Relaxed surfaces of CsGa2Ta8Sb4 (P4/mmm)

Miller indices refer to the conventional cell with roughly a = 4.7 Å, c = 15.6 Å. A slab's termination, or an adsorbate's site, needn't be the most stable one. Unless it was free, the lattice is the bulk crystal's, which may come from another functional.

A (001) slab (1 Cs, 2 Ga, 4 Sb and 8 Ta atoms, net moment 0.9 μB), relaxed in r2SCAN with the first 6 atoms held:
15
Lattice="4.9062 0 0 0 4.9062 0 0 0 28.3007" pbc="T T F"
Ta 0 0 12.792
Ta 2.453 2.453 12.776
Ta 2.453 0 14.24
Ta 0 2.453 14.24
Ga 0 0 15.669
Ga 2.453 2.453 15.669
Cs 0 0 8.38
Sb 2.453 0 11.204
Sb 0 2.453 11.204
Ta 2.453 0 17.096
Ta 0 2.453 17.096
Ta 0 0 18.565
Ta 2.453 2.453 18.566
Sb 2.453 0 20.097
Sb 0 2.453 20.097
